Relaxed crystal structures

Bi2O3 (P213), relaxed in r2SCAN:
{"group": "P2_13", "cell": {"a": 11.512}, "sites": [["Bi", "4a", 0.2378, 0.2378, 0.2378], ["Bi", "4a", 0.7653, 0.7653, 0.7653], ["Bi", "12b", 0.509, 0.9824, 0.2372], ["Bi", "12b", 0.5013, -0.0412, 0.761], ["O", "12b", 0.1871, 0.3468, 0.0867], ["O", "12b", 0.6351, 0.8911, 0.6647], ["O", "12b", 0.9103, 0.6114, 0.8991], ["O", "4a", 0.1198, 0.1198, 0.1198], ["O", "4a", 0.8704, 0.8704, 0.8704], ["O", "4a", 0.3578, 0.3578, 0.3578]]}

Bi2O3 (P-43n), relaxed in r2SCAN:
{"group": "P-43n", "cell": {"a": 11.228}, "sites": [["Bi", "8e", 0.1235, 0.1235, 0.1235], ["Bi", "24i", 0.3716, 0.3853, 0.1211], ["O", "6b", 0, 0.5, 0.5], ["O", "6c", 0.25, 0.5, 0], ["O", "12f", 0.1969, 0, 0], ["O", "24i", 0.3095, 0.2513, 1.0054]]}
